Relaxed point defects in LiMgN (Pnma)

Each is one defect in a periodic cell, named by the atoms that it adds and removes. Nearby atoms may have rearranged, and its site needn't be the most stable one. Unless it was free, the lattice is the bulk crystal's, which may come from another functional.

C in place of one N atom (CLi32Mg32N31, charge +3), loosely relaxed in HSE06:
96
Lattice="7.1298 -6.9646 0 7.1298 6.9646 0 0 0 9.9674" pbc="T T T"
Li 2.883 -1.006 0.026
Mg 8.14 -2.588 0.129
Mg 8.142 0.893 0.1
Li 9.977 2.618 0.127
Li 2.872 2.795 0.056
Li 9.973 -0.834 0.156
Mg 8.142 4.37 0.153
N 13.306 0.898 1.137
N 6.263 -2.59 1.168
C 3.001 0.891 1.16
N 6.267 0.892 1.154
N 6.255 4.365 1.173
N 2.713 -2.551 1.372
N 9.802 -2.628 1.402
N 9.789 0.888 1.383
N 2.002 0.948 1.79
Li 6.223 -4.32 2.282
Li 6.469 -0.826 2.318
Li 6.58 2.646 2.289
Mg 4.6 -2.549 2.388
Mg 11.646 0.872 2.396
Mg 4.597 4.333 2.41
Li 6.304 6.055 2.376
Li 7.729 -2.466 2.575
Mg 9.67 -0.865 2.626
Mg 4.84 0.929 2.611
Li 7.898 0.879 2.62
Mg 9.659 2.655 2.595
Li 7.515 -6.185 2.699
Li 7.715 4.381 2.701
Mg 2.5 -1.064 2.804
Mg 9.621 -4.09 2.862
N 4.444 -4.314 3.621
N 11.549 -0.87 3.642
N 4.386 -0.824 3.659
N 4.367 2.626 3.705
N 7.955 -0.873 3.835
N 7.978 2.645 3.845
N 7.917 6.107 3.868
Li 4.218 -2.607 4.846
Li 11.336 0.887 4.836
Li 11.385 -2.569 4.881
Mg 6.081 -0.86 4.895
Mg 13.193 -0.859 4.924
Li 4.235 0.882 4.93
Mg 6.103 2.644 4.905
Mg 5.992 -4.336 4.988
Mg 8.132 0.887 5.091
Li 9.96 2.627 5.126
Mg 8.132 4.374 5.144
Mg 8.152 -2.475 5.2
Li 2.952 -0.863 5.244
Li 10.039 -0.838 5.158
Mg 1.033 0.773 5.17
Li 3.025 2.624 5.319
N 6.287 -6.062 6.146
N 6.276 -2.603 6.137
N 6.233 0.883 6.122
N 6.251 4.372 6.157
N 2.713 -2.579 6.333
N 9.824 0.884 6.33
N 9.836 -2.608 6.362
N 2.691 0.886 6.375
Li 6.431 -0.839 7.348
Li 6.445 2.625 7.337
Li 6.446 -4.34 7.382
Mg 4.585 -2.595 7.383
Mg 4.578 0.888 7.398
Mg 11.701 0.893 7.392
Mg 4.586 4.368 7.406
Li 6.421 6.113 7.376
Li 7.847 -6.077 7.575
Mg 9.65 -4.336 7.622
Mg 2.535 -0.864 7.601
Mg 9.669 -0.849 7.607
Li 7.826 0.886 7.617
Mg 9.66 2.638 7.581
Li 7.807 -2.589 7.675
Li 7.795 4.364 7.664
N 4.425 -0.858 8.642
N 11.543 -0.859 8.641
N 11.539 2.645 8.621
N 4.399 2.63 8.661
N 7.986 -0.865 8.845
N 7.986 2.644 8.845
N 7.981 -4.332 8.863
N 7.994 6.115 8.864
Li 4.263 -2.617 9.838
Li 4.508 0.886 9.791
Li 11.388 0.894 9.85
Mg 7.891 -6.075 9.941
Mg 6.046 -4.282 9.86
Li 11.398 -2.565 9.859
Mg 6.122 -0.885 9.862
Mg 13.18 -0.899 9.89
Mg 6.113 2.665 9.861

C in place of one N atom (CLi32Mg32N31, charge +2, atomic moments summing to 1.8 μB), relaxed in HSE06:
96
Lattice="7.1298 -6.9646 0 7.1298 6.9646 0 0 0 9.9674" pbc="T T T"
Li 2.864 -0.981 0.049
Mg 8.145 -2.597 0.113
Li 10.005 -0.867 0.124
Mg 8.157 0.868 0.077
Li 10.006 2.6 0.127
Li 2.862 2.717 0.055
Mg 8.147 4.335 0.111
N 6.279 -6.094 1.14
N 6.276 -2.614 1.147
N 6.248 0.87 1.132
N 6.277 4.346 1.147
N 2.72 -2.604 1.334
N 9.849 -2.624 1.333
N 9.827 0.864 1.339
C 2.696 0.863 1.353
Li 6.438 -4.353 2.347
Li 6.474 -0.885 2.323
Li 6.477 2.625 2.324
Li 6.436 6.093 2.345
Mg 4.616 -2.637 2.381
Mg 11.712 0.869 2.385
Mg 4.615 4.37 2.38
Mg 4.717 0.87 2.506
Li 7.763 -2.601 2.642
Mg 9.671 -0.872 2.594
Li 7.84 0.865 2.626
Mg 9.672 2.606 2.591
Li 7.768 4.335 2.639
Li 7.739 -6.097 2.676
Mg 9.675 -4.187 2.701
Mg 2.548 -1.036 2.7
N 4.418 -0.87 3.641
N 11.562 -0.872 3.626
N 4.412 2.608 3.64
N 11.559 2.612 3.628
N 7.984 -4.358 3.826
N 7.978 -0.879 3.823
N 7.979 2.617 3.82
N 7.982 6.095 3.829
Li 11.375 0.869 4.839
Mg 6.099 -4.361 4.884
Li 4.255 -2.633 4.855
Li 11.387 -2.594 4.852
Mg 6.117 -0.875 4.888
Mg 13.225 -0.865 4.889
Li 4.246 0.87 4.902
Mg 6.113 2.614 4.882
Mg 8.151 -2.609 5.096
Li 10.002 -0.871 5.12
Mg 1.031 0.872 5.074
Mg 8.152 0.87 5.074
Li 10.004 2.604 5.123
Mg 8.152 4.34 5.096
Li 2.883 -0.872 5.17
Li 2.886 2.605 5.173
N 6.284 -6.094 6.127
N 6.265 -2.616 6.123
N 6.253 0.871 6.114
N 6.266 4.35 6.123
N 2.707 -2.604 6.323
N 9.836 -2.622 6.326
N 2.696 0.865 6.33
N 9.829 0.866 6.321
Li 6.423 -4.358 7.339
Li 6.445 -0.867 7.331
Li 6.452 2.605 7.33
Li 6.43 6.095 7.339
Mg 4.586 -2.613 7.374
Mg 4.583 0.868 7.366
Mg 11.719 0.868 7.362
Mg 4.586 4.353 7.371
Li 7.844 -6.099 7.533
Mg 9.672 -4.357 7.566
Li 7.832 -2.605 7.612
Mg 2.544 -0.872 7.571
Mg 9.675 -0.871 7.574
Li 7.829 0.865 7.599
Mg 9.673 2.61 7.57
Li 7.825 4.345 7.613
N 4.417 -0.86 8.64
N 11.564 -0.875 8.621
N 4.413 2.6 8.639
N 11.56 2.612 8.62
N 8.006 -4.346 8.832
N 7.99 -0.878 8.821
N 7.99 2.614 8.82
N 8.008 6.086 8.834
Li 4.274 -2.626 9.825
Li 11.403 -2.598 9.825
Li 4.4 0.868 9.777
Li 11.382 0.869 9.807
Mg 6.087 -4.324 9.867
Mg 6.116 -0.894 9.856
Mg 13.22 -0.903 9.871
Mg 6.115 2.63 9.854
Mg 0.895 0.87 9.954

C in place of one N atom (CLi32Mg32N31, charge +1, atomic moments summing to 1.1 μB), relaxed in HSE06:
96
Lattice="7.1298 -6.9646 0 7.1298 6.9646 0 0 0 9.9674" pbc="T T T"
Mg 8.152 -2.602 0.112
Li 2.831 -0.939 0.077
Li 10.003 -0.868 0.137
Mg 8.151 0.866 0.092
Li 10.006 2.598 0.132
Li 2.871 2.703 0.094
Mg 8.147 4.332 0.096
N 6.278 -6.105 1.135
N 6.278 -2.617 1.144
N 6.244 0.867 1.146
N 6.276 4.348 1.145
N 2.712 -2.628 1.338
N 9.849 -2.607 1.346
C 2.69 0.881 1.342
N 9.831 0.867 1.341
Li 6.449 -4.35 2.344
Li 6.439 -0.875 2.342
Li 6.452 6.097 2.338
Mg 4.613 -2.638 2.373
Mg 11.718 0.868 2.385
Li 6.46 2.629 2.351
Mg 4.617 4.377 2.395
Mg 4.662 0.914 2.487
Li 7.797 -2.602 2.636
Mg 9.672 -0.864 2.595
Li 7.824 0.864 2.63
Mg 9.672 2.599 2.592
Li 7.789 4.332 2.63
Li 7.773 -6.087 2.652
Mg 9.705 -4.248 2.677
Mg 2.545 -1.007 2.653
N 4.416 -0.865 3.624
N 11.561 -0.864 3.634
N 11.561 2.614 3.626
N 4.442 2.644 3.671
N 7.991 -4.351 3.829
N 7.982 -0.872 3.83
N 7.989 2.615 3.832
N 7.996 6.098 3.825
Li 4.255 -2.625 4.846
Li 11.387 0.872 4.839
Mg 6.104 -4.356 4.881
Li 11.403 -2.6 4.858
Mg 6.111 -0.872 4.883
Mg 13.235 -0.863 4.881
Li 4.256 0.887 4.889
Mg 6.117 2.622 4.896
Mg 8.155 -2.607 5.09
Li 2.883 -0.865 5.143
Li 10.009 -0.872 5.125
Mg 1.035 0.88 5.07
Mg 8.153 0.869 5.082
Li 10.005 2.604 5.118
Mg 8.16 4.348 5.091
Li 2.894 2.621 5.162
N 6.279 -6.094 6.12
N 6.268 -2.613 6.121
N 6.258 0.868 6.123
N 6.273 4.358 6.129
N 2.713 -2.614 6.321
N 9.833 -2.62 6.338
N 2.7 0.868 6.331
N 9.834 0.867 6.326
Li 6.431 -4.357 7.336
Li 6.434 -0.873 7.339
Li 6.444 2.604 7.342
Li 6.437 6.088 7.333
Mg 4.59 -2.617 7.367
Mg 4.583 0.864 7.367
Mg 11.72 0.865 7.366
Mg 4.587 4.353 7.374
Li 7.832 -6.108 7.539
Mg 9.669 -4.36 7.579
Li 7.829 -2.61 7.614
Mg 2.538 -0.883 7.563
Mg 9.67 -0.87 7.578
Li 7.819 0.862 7.607
Mg 9.669 2.606 7.574
Li 7.812 4.345 7.609
N 4.42 -0.871 8.623
N 11.551 -0.876 8.62
N 4.415 2.602 8.634
N 11.559 2.612 8.616
N 8 -4.359 8.83
N 7.986 -0.877 8.824
N 7.983 2.603 8.82
N 7.975 6.063 8.79
Li 4.256 -2.622 9.821
Li 11.397 -2.597 9.837
Li 4.342 0.851 9.774
Li 11.386 0.867 9.813
Mg 6.098 -4.345 9.866
Mg 6.108 -0.89 9.863
Mg 13.219 -0.902 9.855
Mg 6.103 2.614 9.869
Mg 0.937 0.826 9.961

C in place of one N atom (CLi32Mg32N31, atomic moments summing to 0.6 μB), relaxed in HSE06:
96
Lattice="7.1298 -6.9646 0 7.1298 6.9646 0 0 0 9.9674" pbc="T T T"
Mg 0.96 0.831 0.048
Mg 8.163 -2.621 0.107
Li 2.872 -0.896 0.095
Li 10.007 -0.872 0.132
Mg 8.166 0.867 0.094
Li 2.919 2.644 0.132
Li 10.011 2.602 0.128
Mg 8.154 4.347 0.091
N 6.279 -2.616 1.142
N 6.308 0.867 1.147
N 13.359 0.863 1.115
N 6.276 4.349 1.141
N 2.713 -2.628 1.332
N 9.854 -2.604 1.341
C 2.698 0.879 1.334
N 9.835 0.869 1.345
Li 6.445 -4.367 2.346
Li 6.443 -0.861 2.347
Li 6.453 6.12 2.339
Mg 4.602 -2.62 2.373
Mg 4.634 0.911 2.393
Mg 11.711 0.869 2.387
Li 6.466 2.616 2.354
Mg 4.608 4.363 2.393
Li 7.863 -6.078 2.583
Mg 9.68 -4.301 2.647
Li 7.796 -2.609 2.641
Mg 2.531 -0.941 2.61
Mg 9.673 -0.873 2.589
Li 7.839 0.865 2.616
Mg 9.671 2.611 2.587
Li 7.795 4.345 2.632
N 4.419 -0.863 3.621
N 11.554 -0.865 3.639
N 11.553 2.618 3.631
N 4.444 2.639 3.662
N 7.989 -0.869 3.834
N 7.995 2.615 3.836
N 7.99 6.085 3.836
N 7.978 -4.33 3.85
Li 4.249 -2.613 4.838
Li 4.244 0.887 4.832
Li 11.394 0.874 4.846
Mg 6.102 -4.346 4.878
Li 11.399 -2.607 4.851
Mg 6.105 -0.864 4.879
Mg 13.237 -0.87 4.875
Mg 6.113 2.615 4.89
Mg 8.151 -2.604 5.091
Li 2.869 -0.864 5.122
Li 10.007 -0.872 5.118
Mg 1.02 0.881 5.058
Mg 8.155 0.87 5.079
Li 2.879 2.622 5.149
Li 10.002 2.607 5.111
Mg 8.156 4.351 5.086
N 6.265 -6.093 6.118
N 6.265 -2.607 6.121
N 6.271 0.87 6.124
N 6.271 4.354 6.126
N 2.709 -2.615 6.318
N 9.832 -2.616 6.336
N 2.697 0.87 6.324
N 9.835 0.867 6.324
Li 6.434 -4.356 7.331
Li 6.423 -0.874 7.342
Li 6.433 2.609 7.345
Li 6.434 6.089 7.327
Mg 4.59 -2.618 7.359
Mg 4.587 0.865 7.357
Mg 11.717 0.867 7.372
Mg 4.589 4.351 7.369
Li 7.826 -6.106 7.564
Mg 9.67 -4.36 7.586
Li 7.824 -2.609 7.614
Mg 2.539 -0.878 7.564
Mg 9.671 -0.872 7.573
Li 7.819 0.862 7.606
Mg 9.668 2.609 7.569
Li 7.81 4.347 7.605
N 4.445 -0.881 8.596
N 11.549 -0.876 8.613
N 4.437 2.609 8.612
N 11.554 2.614 8.61
N 7.983 -4.358 8.814
N 7.996 -0.879 8.819
N 7.991 2.606 8.814
N 7.966 6.068 8.78
Li 4.259 -2.612 9.812
Li 11.399 -2.605 9.829
Mg 13.22 -0.895 9.85
Li 4.302 0.842 9.8
Li 11.406 0.868 9.837
Mg 6.097 -4.348 9.86
Mg 6.12 -0.88 9.863
Mg 6.113 2.602 9.868

C in place of one N atom (CLi32Mg32N31, charge -1), relaxed in HSE06:
96
Lattice="7.1298 -6.9646 0 7.1298 6.9646 0 0 0 9.9674" pbc="T T T"
Mg 8.153 -2.62 0.094
Li 2.873 -0.876 0.149
Li 10.005 -0.866 0.143
Mg 1.01 0.876 0.056
Mg 8.16 0.871 0.11
Li 10.008 2.6 0.141
Mg 8.151 4.352 0.097
Li 2.892 2.612 0.15
N 6.273 -2.615 1.15
N 13.346 0.869 1.109
N 6.272 4.354 1.15
N 6.317 0.865 1.169
N 9.837 -2.57 1.339
C 2.694 0.87 1.328
N 9.837 4.302 1.341
N 9.839 0.868 1.35
Li 6.471 -4.376 2.335
Li 6.473 6.117 2.34
Mg 4.591 -2.627 2.392
Li 6.43 -0.868 2.383
Mg 4.581 0.868 2.373
Mg 11.717 0.867 2.396
Li 6.435 2.607 2.377
Mg 4.591 4.361 2.392
Li 7.909 -6.098 2.554
Mg 9.682 -4.343 2.592
Li 7.82 -2.611 2.636
Mg 2.553 -0.882 2.588
Mg 9.673 -0.866 2.592
Li 7.824 0.864 2.63
Mg 9.675 2.602 2.596
Li 7.824 4.344 2.636
N 11.551 -0.866 3.648
N 11.556 2.603 3.648
N 4.453 -0.905 3.666
N 4.456 2.641 3.667
N 8.001 2.603 3.849
N 7.984 -4.331 3.852
N 8.003 -0.867 3.852
N 7.987 6.066 3.854
Li 4.269 -2.614 4.85
Li 11.394 -2.612 4.849
Li 4.252 0.869 4.817
Mg 6.114 -4.351 4.877
Mg 6.114 -0.877 4.899
Mg 13.241 -0.88 4.874
Li 11.401 0.869 4.853
Mg 6.116 2.613 4.903
Mg 1.026 0.869 5.048
Mg 8.152 -2.613 5.09
Li 2.881 -0.883 5.12
Li 10.004 -0.873 5.12
Mg 8.156 0.87 5.094
Li 2.881 2.614 5.118
Li 10.007 2.606 5.117
Mg 8.152 4.347 5.09
N 6.257 -6.098 6.116
N 6.268 -2.614 6.136
N 6.276 0.866 6.14
N 6.269 4.353 6.137
N 2.703 -2.623 6.328
N 9.833 -2.609 6.328
N 2.7 0.869 6.322
N 9.837 0.869 6.332
Li 6.442 -4.348 7.321
Li 6.437 6.09 7.327
Mg 4.583 -2.622 7.367
Li 6.412 -0.871 7.367
Mg 4.584 0.87 7.362
Mg 11.715 0.869 7.38
Li 6.418 2.614 7.362
Mg 4.584 4.355 7.367
Li 7.813 -6.099 7.565
Mg 9.668 -4.351 7.582
Li 7.801 -2.61 7.613
Mg 2.536 -0.875 7.577
Mg 9.667 -0.872 7.576
Li 7.808 0.865 7.618
Mg 9.669 2.609 7.58
Li 7.805 4.347 7.614
N 4.447 -0.886 8.592
N 11.544 -0.873 8.616
N 4.452 2.624 8.595
N 11.547 2.612 8.619
N 7.947 -4.331 8.763
N 7.99 -0.865 8.822
N 7.989 2.604 8.818
N 7.953 6.071 8.77
Li 4.244 -2.608 9.83
Li 11.381 -2.608 9.83
Li 4.227 0.866 9.798
Li 11.408 0.869 9.847
Mg 6.101 -4.346 9.852
Mg 6.105 -0.865 9.883
Mg 13.231 -0.879 9.85
Mg 6.107 2.599 9.887
